Relaxed structures from a DFT study of interstitial N at the coherent twin boundary on (112) in W (Im-3m)

They can include metastable forms and reference structures, such as a clean host or a free molecule. Learned potentials proposed many of the starting structures, and made any amorphous part.

A guest at one site (NW168), relaxed in r2SCAN with the slip held:
169
Lattice="0 -8.9631 0 8.2331 4.4815 0 0 0 36.4246" pbc="T T T"
W 0.922 -6.716 1.22
W 3.666 -6.716 1.221
W 0.922 -2.235 1.22
W 3.666 -2.235 1.221
W 6.411 -2.235 1.221
W 6.411 2.247 1.221
W 0.008 -4.476 2.514
W 2.752 -4.476 2.514
W 5.497 -4.476 2.514
W 0.008 0.005 2.513
W 2.753 0.005 2.513
W 5.497 0.005 2.514
W 1.839 -6.719 3.808
W 1.839 -2.237 3.808
W 4.583 -2.237 3.808
W 7.328 -2.237 3.807
W 4.583 2.244 3.808
W 7.328 2.244 3.807
W 0.926 -4.481 5.093
W 3.671 -4.481 5.092
W 6.415 -4.481 5.092
W 0.926 0.001 5.092
W 3.67 0.001 5.093
W 6.415 0.001 5.093
W 2.741 -6.725 6.391
W 2.741 -2.243 6.391
W 5.486 -2.244 6.391
W 8.23 -2.244 6.391
W 5.486 2.238 6.391
W 8.23 2.238 6.391
W 1.829 -4.489 7.652
W 4.574 -4.489 7.652
W 7.318 -4.489 7.653
W 1.83 -0.007 7.653
W 4.574 -0.007 7.653
W 7.318 -0.007 7.653
W 0.885 -6.738 9.02
W 3.629 -6.737 9.02
W 0.885 -2.256 9.02
W 3.629 -2.257 9.02
W 6.372 -2.258 9.02
W 6.372 2.226 9.02
W 1.829 -4.489 10.389
W 4.574 -4.489 10.388
W 7.318 -4.489 10.388
W 1.83 -0.007 10.388
W 4.574 -0.007 10.388
W 7.318 -0.007 10.388
W 2.741 -6.725 11.649
W 2.741 -2.243 11.649
W 5.486 -2.244 11.65
W 8.23 -2.244 11.649
W 5.486 2.238 11.65
W 8.23 2.238 11.649
W 0.926 -4.481 12.948
W 3.671 -4.481 12.949
W 6.415 -4.481 12.948
W 0.926 0.001 12.948
W 3.67 0.001 12.948
W 6.415 0.001 12.947
W 1.839 -6.719 14.232
W 1.839 -2.237 14.232
W 4.583 -2.237 14.233
W 7.328 -2.237 14.233
W 4.583 2.244 14.233
W 7.328 2.244 14.233
W 0.008 -4.476 15.527
W 2.752 -4.476 15.527
W 5.497 -4.476 15.527
W 0.008 0.005 15.528
W 2.753 0.005 15.528
W 5.497 0.005 15.527
W 0.922 -6.716 16.821
W 3.666 -6.716 16.82
W 0.922 -2.235 16.821
W 3.666 -2.235 16.82
W 6.411 -2.235 16.82
W 6.411 2.247 16.82
W 1.834 -4.476 18.114
W 4.58 -4.475 18.114
W 7.323 -4.476 18.115
W 1.835 0.006 18.113
W 4.581 0.006 18.114
W 7.324 0.006 18.112
W 0.004 -6.717 19.406
W 2.748 -6.717 19.406
W 0.004 -2.235 19.406
W 2.748 -2.235 19.406
W 5.492 -2.235 19.407
W 5.492 2.245 19.407
W 0.917 -4.478 20.695
W 3.662 -4.478 20.698
W 6.404 -4.478 20.701
W 0.915 0.003 20.704
W 3.656 0.003 20.697
W 6.406 0.003 20.7
W 1.828 -6.721 21.992
W 1.827 -2.24 21.993
W 4.57 -2.24 21.993
W 7.313 -2.241 21.993
W 4.57 2.242 21.993
W 7.313 2.243 21.993
W 2.747 -4.484 23.269
W 5.481 -4.484 23.285
W 8.224 -4.484 23.286
W 2.73 -0.003 23.286
W 5.464 -0.002 23.261
W 8.231 -0.003 23.286
W 0.912 -6.734 24.575
W 3.656 -6.726 24.588
W 3.656 -2.25 24.588
W 6.394 -2.253 24.577
W 0.912 -2.244 24.577
W 6.394 2.24 24.576
W 7.191 -0.011 25.746
W 1.86 -4.494 25.825
W 4.581 -4.493 25.86
W 7.325 -4.495 25.875
W 1.807 -0.012 25.861
W 4.534 -0.012 25.851
W 2.794 -6.765 27.233
W 0.043 -6.719 27.233
N 0.323 -4.515 27.233
W 0.042 -2.291 27.233
W 5.495 -2.261 27.233
W 2.793 -2.241 27.233
W 5.496 2.219 27.233
W 1.86 -4.494 28.64
W 4.581 -4.493 28.605
W 7.325 -4.495 28.59
W 1.807 -0.012 28.604
W 4.534 -0.012 28.615
W 7.191 -0.011 28.719
W 0.912 -6.734 29.89
W 3.656 -6.726 29.877
W 3.656 -2.25 29.877
W 6.394 -2.253 29.888
W 0.912 -2.244 29.888
W 6.394 2.24 29.889
W 2.747 -4.484 31.197
W 5.481 -4.484 31.181
W 8.224 -4.484 31.179
W 2.73 -0.003 31.179
W 5.464 -0.002 31.204
W 8.231 -0.003 31.179
W 1.828 -6.721 32.473
W 1.827 -2.24 32.473
W 4.57 -2.24 32.472
W 7.313 -2.241 32.472
W 4.57 2.242 32.472
W 7.313 2.243 32.472
W 0.917 -4.478 33.77
W 3.662 -4.478 33.767
W 6.404 -4.478 33.765
W 0.915 0.003 33.762
W 3.656 0.003 33.768
W 6.406 0.003 33.765
W 0.004 -6.717 35.059
W 2.748 -6.717 35.059
W 0.004 -2.235 35.059
W 2.748 -2.235 35.059
W 5.492 -2.235 35.059
W 5.492 2.245 35.059
W 1.834 -4.476 36.352
W 4.58 -4.475 36.351
W 7.323 -4.476 36.35
W 1.835 0.006 36.353
W 4.581 0.006 36.351
W 7.324 0.006 36.353

A guest at one site (NW168), relaxed in r2SCAN with the slip held:
169
Lattice="0 -8.9631 0 8.2331 4.4815 0 0 0 36.4246" pbc="T T T"
W 0.94 -6.733 1.234
W 3.683 -6.733 1.234
W 0.938 -2.252 1.231
W 3.682 -2.252 1.234
W 6.427 -2.252 1.234
W 6.427 2.23 1.231
W 0.033 -4.491 2.525
W 2.778 -4.491 2.524
W 5.522 -4.491 2.525
W 0.033 -0.01 2.525
W 2.778 -0.01 2.524
W 5.522 -0.009 2.525
W 1.869 -6.729 3.82
W 1.87 -2.247 3.818
W 4.614 -2.247 3.819
W 7.358 -2.247 3.819
W 4.614 2.234 3.819
W 7.359 2.234 3.818
W 0.962 -4.483 5.103
W 3.707 -4.483 5.104
W 6.451 -4.483 5.104
W 0.962 -0.002 5.103
W 3.706 -0.002 5.104
W 6.451 -0.001 5.103
W 0.034 -6.718 6.401
W 2.778 -6.718 6.401
W 0.034 -2.236 6.401
W 2.778 -2.236 6.401
W 5.522 -2.236 6.401
W 5.523 2.245 6.4
W 1.875 -4.469 7.661
W 4.619 -4.469 7.66
W 7.363 -4.469 7.66
W 1.875 0.013 7.661
W 4.619 0.013 7.66
W 7.363 0.013 7.66
W 0.9 -6.695 9.032
W 3.644 -6.694 9.033
W 0.9 -2.213 9.033
W 3.644 -2.213 9.033
W 6.388 -2.213 9.032
W 6.389 2.269 9.032
W 1.793 -4.468 10.394
W 4.538 -4.468 10.393
W 7.282 -4.469 10.394
W 1.793 0.013 10.394
W 4.538 0.013 10.393
W 7.282 0.013 10.394
W 2.705 -6.717 11.657
W 2.705 -2.236 11.657
W 5.449 -2.236 11.658
W 8.194 -2.236 11.657
W 5.45 2.246 11.657
W 8.194 2.246 11.658
W 0.884 -4.483 12.955
W 3.629 -4.483 12.955
W 6.373 -4.483 12.954
W 0.884 -0.001 12.955
W 3.629 -0.001 12.955
W 6.373 -0.001 12.954
W 1.799 -6.729 14.238
W 1.799 -2.247 14.239
W 4.543 -2.247 14.239
W 7.287 -2.247 14.239
W 4.542 2.235 14.238
W 7.287 2.235 14.239
W 2.713 -4.491 15.532
W 5.458 -4.491 15.532
W 8.202 -4.491 15.532
W 2.713 -0.01 15.532
W 5.458 -0.009 15.532
W 8.202 -0.01 15.532
W 0.888 -6.733 16.825
W 3.633 -6.733 16.824
W 0.889 -2.252 16.825
W 3.634 -2.252 16.825
W 6.377 -2.252 16.825
W 6.378 2.23 16.824
W 1.812 -4.492 18.117
W 4.556 -4.492 18.116
W 7.301 -4.492 18.117
W 1.812 -0.011 18.117
W 4.556 -0.012 18.116
W 7.301 -0.012 18.117
W 2.736 -6.732 19.406
W 2.737 -2.25 19.41
W 5.483 -2.25 19.409
W 8.227 -2.25 19.407
W 5.484 2.231 19.405
W 8.226 2.231 19.409
W 0.919 -4.488 20.704
W 3.666 -4.486 20.699
W 6.411 -4.487 20.701
W 0.919 -0.007 20.704
W 3.666 -0.008 20.699
W 6.411 -0.008 20.701
W 1.846 -6.724 21.989
W 1.845 -2.242 21.997
W 4.594 -2.242 21.997
W 7.337 -2.243 22
W 4.597 2.238 21.976
W 7.338 2.239 21.997
W 0.036 -4.479 23.29
W 2.777 -4.471 23.273
W 5.531 -4.472 23.279
W 0.035 0.006 23.291
W 2.776 -0.002 23.274
W 5.531 -0.001 23.279
W 3.745 -6.711 24.506
W 0.98 -6.71 24.581
W 0.967 -2.228 24.59
W 3.714 -2.229 24.582
W 6.474 -2.228 24.587
W 6.477 2.253 24.581
W 1.921 -4.458 25.845
W 4.672 -4.442 25.829
W 1.92 0.02 25.846
W 4.67 0.004 25.828
W 7.398 -4.45 25.88
W 7.397 0.012 25.879
W 2.992 -6.686 26.992
W 0.078 -6.681 27.24
W 0.086 -2.203 27.23
W 2.801 -2.201 27.213
W 5.535 -2.203 27.212
W 5.609 2.277 27.209
N 1.815 -6.675 28.542
W 1.764 -4.498 28.6
W 4.536 -4.461 28.58
W 7.268 -4.457 28.631
W 4.534 0.022 28.581
W 7.265 0.02 28.633
W 1.763 0.065 28.601
W 3.618 -6.708 29.85
W 0.895 -2.226 29.872
W 3.606 -2.229 29.856
W 6.316 -2.229 29.887
W 6.372 2.253 29.873
W 0.696 -6.715 30.125
W 2.695 -4.476 31.191
W 5.429 -4.483 31.178
W 8.172 -4.506 31.213
W 2.695 0.005 31.189
W 5.428 0.011 31.178
W 8.172 0.033 31.211
W 1.812 -6.724 32.513
W 1.803 -2.242 32.472
W 4.535 -2.242 32.469
W 7.253 -2.243 32.525
W 4.546 2.24 32.467
W 7.283 2.239 32.481
W 0.897 -4.483 33.785
W 3.647 -4.486 33.774
W 6.382 -4.492 33.777
W 0.898 -0.011 33.785
W 3.647 -0.008 33.774
W 6.382 -0.002 33.776
W 2.751 -6.732 35.074
W 0 -2.25 35.071
W 2.745 -2.25 35.066
W 5.481 -2.25 35.076
W 8.232 -2.25 35.077
W 5.489 2.232 35.07
W 1.844 -4.492 36.365
W 4.587 -4.493 36.362
W 7.33 -4.492 36.365
W 1.844 -0.011 36.365
W 4.587 -0.011 36.362
W 7.33 -0.011 36.365

A guest at one site (NW168), relaxed in r2SCAN with the slip held:
169
Lattice="0 -8.9631 0 8.2331 4.4815 0 0 0 36.4246" pbc="T T T"
W 0.906 -6.711 1.214
W 3.651 -6.71 1.214
W 0.906 -2.23 1.214
W 3.651 -2.229 1.214
W 6.395 -2.229 1.214
W 6.395 2.252 1.214
W 2.741 -4.469 2.507
W 5.485 -4.469 2.507
W 8.229 -4.469 2.507
W 2.741 0.012 2.507
W 5.485 0.012 2.507
W 8.23 0.012 2.507
W 1.833 -6.711 3.801
W 1.833 -2.229 3.801
W 4.578 -2.229 3.801
W 7.322 -2.229 3.801
W 4.578 2.252 3.801
W 7.322 2.253 3.801
W 0.928 -4.472 5.086
W 3.672 -4.472 5.086
W 6.417 -4.472 5.086
W 0.928 0.01 5.086
W 3.672 0.01 5.087
W 6.417 0.01 5.086
W 0.01 -6.715 6.385
W 2.754 -6.716 6.385
W 0.01 -2.234 6.385
W 2.754 -2.234 6.385
W 5.498 -2.234 6.385
W 5.499 2.247 6.385
W 1.853 -4.479 7.649
W 4.597 -4.479 7.649
W 7.342 -4.479 7.649
W 1.853 0.002 7.649
W 4.598 0.002 7.649
W 7.342 0.002 7.649
W 0.944 -6.729 9.017
W 3.688 -6.729 9.017
W 0.944 -2.247 9.016
W 3.688 -2.248 9.017
W 6.433 -2.248 9.017
W 6.433 2.234 9.017
W 1.854 -4.484 10.385
W 4.599 -4.484 10.385
W 7.343 -4.483 10.385
W 1.854 -0.002 10.385
W 4.598 -0.002 10.384
W 7.343 -0.002 10.385
W 0.011 -6.721 11.649
W 2.755 -6.721 11.649
W 0.011 -2.24 11.649
W 2.756 -2.24 11.649
W 5.5 -2.24 11.649
W 5.5 2.241 11.649
W 0.93 -4.478 12.947
W 3.675 -4.478 12.947
W 6.419 -4.478 12.946
W 0.93 0.003 12.948
W 3.675 0.003 12.948
W 6.419 0.004 12.947
W 1.837 -6.716 14.233
W 1.837 -2.235 14.232
W 4.581 -2.234 14.233
W 7.326 -2.234 14.233
W 4.58 2.246 14.233
W 7.326 2.246 14.232
W 0.001 -8.954 15.527
W 0.001 -4.473 15.527
W 2.745 -4.474 15.526
W 5.491 -4.472 15.525
W 2.746 0.008 15.528
W 5.491 0.008 15.528
W 0.913 -6.713 16.823
W 3.658 -6.713 16.819
W 0.912 -2.23 16.82
W 3.658 -2.228 16.818
W 6.404 -2.23 16.822
W 6.401 2.25 16.82
W 1.825 -4.469 18.111
W 4.573 -4.472 18.102
W 7.317 -4.471 18.113
W 1.824 0.015 18.114
W 4.571 0.013 18.117
W 7.316 0.01 18.118
W 0.001 -6.708 19.42
W 2.738 -6.71 19.413
W 2.742 -2.218 19.396
W 5.491 -2.224 19.407
W 5.487 2.248 19.407
W 8.226 2.253 19.405
W 0.915 -4.465 20.699
W 3.676 -4.46 20.66
W 6.405 -4.473 20.692
W 0.906 0.019 20.702
W 3.651 0.023 20.709
W 6.409 0.013 20.71
W 1.822 -6.71 22.035
W 7.298 -2.252 22.015
W 1.817 -2.202 21.973
W 4.598 -2.184 21.975
W 4.576 2.249 21.994
W 7.31 2.224 22.002
W 2.9 -4.268 23.156
W 0.009 -4.508 23.304
W 5.502 -4.492 23.292
W 2.723 -0.009 23.305
W 5.477 0.005 23.302
W 8.206 4.425 23.287
N 1.835 -5.647 23.953
W 3.634 -6.725 24.609
W 0.911 -2.265 24.601
W 6.362 -2.263 24.61
W 3.664 -2.225 24.61
W 6.395 2.199 24.598
W 0.721 -6.987 24.759
W 1.795 -4.527 25.836
W 7.244 -4.566 25.91
W 4.563 -4.502 25.861
W 1.827 -0.079 25.906
W 4.567 -0.015 25.874
W 7.301 -0.043 25.89
W 0.051 -2.302 27.24
W 2.791 -2.29 27.25
W 5.527 2.198 27.249
W 0.03 -6.753 27.301
W 2.79 -6.775 27.26
W 5.522 -2.277 27.263
W 1.843 -4.512 28.585
W 4.591 -4.513 28.604
W 7.34 -4.519 28.622
W 1.839 -0.033 28.633
W 4.582 -0.029 28.61
W 7.317 -0.025 28.629
W 0.922 -6.742 29.894
W 3.663 -6.738 29.875
W 0.924 -2.267 29.881
W 3.666 -2.266 29.879
W 6.406 -2.261 29.887
W 6.409 2.219 29.878
W 2.738 -4.493 31.174
W 5.481 -4.494 31.177
W 2.737 -0.013 31.181
W 5.475 -0.011 31.18
W 8.226 -0.011 31.176
W 8.223 4.468 31.185
W 1.819 -6.727 32.466
W 1.818 -2.247 32.464
W 4.561 -2.245 32.465
W 7.305 -2.245 32.468
W 4.563 2.236 32.464
W 7.306 2.235 32.465
W 0.903 -4.481 33.758
W 3.647 -4.481 33.756
W 6.39 -4.481 33.759
W 0.902 0.001 33.758
W 3.647 0.001 33.76
W 6.393 0.001 33.757
W 2.733 -6.716 35.052
W 2.732 -2.235 35.052
W 5.476 -2.236 35.053
W 8.221 -2.235 35.052
W 5.477 2.247 35.052
W 8.221 2.247 35.052
W 1.819 -4.472 36.344
W 4.563 -4.472 36.345
W 7.308 -4.472 36.345
W 1.819 0.009 36.346
W 4.563 0.009 36.344
W 7.307 0.009 36.345

A guest at one site (NW168), relaxed in r2SCAN with the slip held:
169
Lattice="0 -8.9631 0 8.2331 4.4815 0 0 0 36.4246" pbc="T T T"
W 0.907 -6.736 1.211
W 3.652 -6.736 1.211
W 0.907 -2.254 1.211
W 3.651 -2.254 1.211
W 6.396 -2.254 1.211
W 6.396 2.227 1.211
W 2.738 -4.492 2.503
W 5.483 -4.492 2.503
W 2.738 -0.011 2.503
W 5.482 -0.011 2.503
W 8.227 -0.011 2.503
W 8.227 4.47 2.503
W 1.827 -6.729 3.796
W 1.827 -2.247 3.796
W 4.571 -2.247 3.796
W 7.315 -2.247 3.796
W 4.571 2.235 3.796
W 7.316 2.235 3.796
W 0.917 -4.481 5.08
W 3.662 -4.481 5.08
W 6.406 -4.481 5.079
W 0.917 0.001 5.08
W 3.662 0.001 5.08
W 6.406 0.001 5.079
W 2.738 -6.713 6.377
W 2.737 -2.231 6.377
W 5.481 -2.231 6.377
W 8.226 -2.231 6.377
W 5.482 2.25 6.377
W 8.226 2.25 6.377
W 1.832 -4.46 7.638
W 4.577 -4.461 7.638
W 7.322 -4.461 7.637
W 1.832 0.02 7.638
W 4.578 0.021 7.638
W 7.322 0.021 7.637
W 0.901 -6.681 9.004
W 3.644 -6.681 9.005
W 0.901 -2.2 9.006
W 3.646 -2.2 9.007
W 6.39 -2.2 9.005
W 6.39 2.282 9.007
W 1.81 -4.462 10.372
W 4.554 -4.462 10.371
W 7.299 -4.463 10.37
W 1.81 0.019 10.373
W 4.554 0.019 10.371
W 7.299 0.019 10.37
W 2.715 -6.715 11.632
W 2.713 -2.234 11.633
W 5.46 -2.234 11.634
W 8.204 -2.234 11.632
W 5.459 2.248 11.635
W 8.203 2.248 11.636
W 0.891 -4.483 12.93
W 3.633 -4.484 12.934
W 6.377 -4.484 12.931
W 0.891 -0.003 12.93
W 3.633 -0.002 12.934
W 6.377 -0.001 12.931
W 1.803 -6.731 14.21
W 1.798 -2.25 14.222
W 4.533 -2.249 14.209
W 7.284 -2.249 14.21
W 4.542 2.232 14.218
W 7.285 2.232 14.216
W 2.708 -4.494 15.513
W 5.444 -4.499 15.51
W 8.192 -4.5 15.504
W 2.708 -0.014 15.514
W 5.445 -0.009 15.511
W 8.192 -0.008 15.504
W 0.881 -6.737 16.77
W 3.621 -6.737 16.819
W 0.878 -2.255 16.814
W 3.611 -2.255 16.818
W 6.321 -2.256 16.758
W 6.361 2.225 16.81
W 1.791 -4.491 18.1
W 4.526 -4.505 18.113
W 7.267 -4.523 18.081
W 1.791 -0.016 18.102
W 4.525 -0.005 18.114
W 7.269 0.01 18.084
W 8.032 -2.258 19.157
W 2.713 -6.731 19.435
W 2.712 -2.252 19.426
W 5.425 -2.253 19.4
W 5.471 2.229 19.414
W 8.229 2.233 19.422
N 0.943 -6.688 20.713
W 0.925 -4.518 20.718
W 3.679 -4.486 20.735
W 6.406 -4.491 20.702
W 0.925 0.03 20.718
W 3.676 -0.009 20.735
W 6.404 -0.004 20.701
W 1.849 -2.239 22.013
W 4.612 -2.243 22.02
W 7.37 -2.24 21.999
W 4.65 2.238 22.036
W 7.367 2.24 22.009
W 2.047 -6.725 22.296
W 0.053 -4.472 23.327
W 5.554 -4.468 23.313
W 2.81 -4.448 23.345
W 0.054 0.004 23.324
W 2.812 -0.025 23.347
W 5.553 -0.004 23.314
W 0.981 -2.227 24.619
W 3.73 -2.228 24.621
W 6.474 -2.228 24.61
W 6.48 2.255 24.613
W 0.979 -6.707 24.676
W 3.774 -6.707 24.683
W 7.388 -4.458 25.889
W 1.906 -4.448 25.904
W 4.654 -4.447 25.891
W 1.907 0.018 25.903
W 4.653 0.016 25.891
W 7.388 0.028 25.889
W 0.078 -6.675 27.26
W 2.829 -6.675 27.262
W 0.079 -2.194 27.251
W 2.825 -2.195 27.258
W 5.57 -2.195 27.252
W 5.573 2.287 27.264
W 1.846 -4.456 28.63
W 4.592 -4.46 28.625
W 7.336 -4.456 28.624
W 1.846 0.024 28.629
W 4.592 0.028 28.625
W 7.336 0.025 28.624
W 0.935 -6.71 29.887
W 3.679 -6.71 29.89
W 0.934 -2.228 29.885
W 3.68 -2.228 29.885
W 6.423 -2.228 29.884
W 6.426 2.254 29.884
W -0.001 -8.959 31.183
W 2.744 -4.478 31.183
W 5.488 -4.478 31.182
W 2.744 0.003 31.183
W 5.488 0.003 31.182
W 8.232 0.003 31.183
W 1.827 -6.726 32.468
W 1.827 -2.245 32.467
W 4.572 -2.245 32.467
W 7.316 -2.245 32.467
W 4.573 2.237 32.467
W 7.316 2.237 32.466
W 0.91 -4.491 33.76
W 3.655 -4.491 33.761
W 6.399 -4.491 33.76
W 0.91 -0.01 33.76
W 3.655 -0.01 33.761
W 6.399 -0.01 33.76
W 2.739 -6.735 35.052
W 2.738 -2.254 35.052
W 5.483 -2.254 35.051
W 8.227 -2.254 35.051
W 5.483 2.228 35.052
W 8.227 2.228 35.052
W 1.822 -4.496 36.344
W 4.566 -4.496 36.344
W 7.311 -4.496 36.344
W 1.822 -0.014 36.344
W 4.566 -0.014 36.344
W 7.311 -0.014 36.344
